Relaxed surfaces of ScVO3 (Pnma)

Miller indices refer to the conventional cell with roughly a = 5.4 Å, b = 7.8 Å, c = 5.1 Å. A slab's termination, or an adsorbate's site, needn't be the most stable one. Unless it was free, the lattice is the bulk crystal's, which may come from another functional.

A (121) slab (36 O, 12 Sc and 12 V atoms), relaxed in r2SCAN+U with the first 20 atoms held:
60
Lattice="7.3369 0 0 -0.4257 10.6212 0 0 0 22.4618" pbc="T T F"
O 6.294 9.348 6.307
O 3.468 2.087 6.422
O 3.718 7.386 6.536
O 7.03 3.682 6.64
O 1.854 5.198 6.661
Sc 1.849 3.121 7.149
V 0.139 0.054 7.216
O 1.638 10.17 7.169
V 3.766 0.44 7.341
Sc 5.298 2.975 7.309
V 0.073 5.471 7.31
V 3.538 5.716 7.395
O 5.708 0.997 7.499
Sc 5.477 8.033 7.503
Sc 2.142 8.224 7.575
O 5.488 5.706 7.878
O 0.241 7.434 7.961
O 3.444 3.896 8.271
O 3.983 9.321 8.281
O 0.978 1.822 8.426
O 2.841 6.781 8.937
O 0.479 4.781 9.106
O 6.858 10.012 9.07
O 3.605 1.119 9.231
O 5.718 2.899 9.319
Sc 5.684 0.635 9.614
Sc 1.733 0.52 9.905
O 5.498 7.642 9.873
V 3.876 3.05 9.982
V 0.206 3.053 9.99
V 3.665 8.348 9.987
V 0.002 8.367 10.014
Sc 6.004 5.597 10.057
O 1.841 9.103 10.12
Sc 2.089 5.483 10.331
O 2.036 3.167 10.642
O 4.146 4.968 10.734
O 7.281 1.302 10.866
O 0.471 6.705 10.903
O 4.498 9.94 11.019
O 6.762 4.267 11.535
O 4.335 2.221 11.671
O 3.337 7.366 11.668
O -0.238 9.275 12.016
O 2.288 0.45 12.213
V 4.236 0.365 12.432
Sc 5.195 8.471 12.439
O 2.037 5.073 12.455
Sc 1.881 8.663 12.519
V 3.974 5.638 12.623
V 0.339 0.641 12.679
Sc 2.442 3.092 12.665
V 0.272 6.017 12.748
Sc 5.894 2.976 12.83
O 5.683 6.517 12.812
O 5.86 0.856 13.283
O 0.672 2.443 13.335
O 3.636 9.266 13.416
O 4.256 3.99 13.55
O 1.041 7.326 13.674
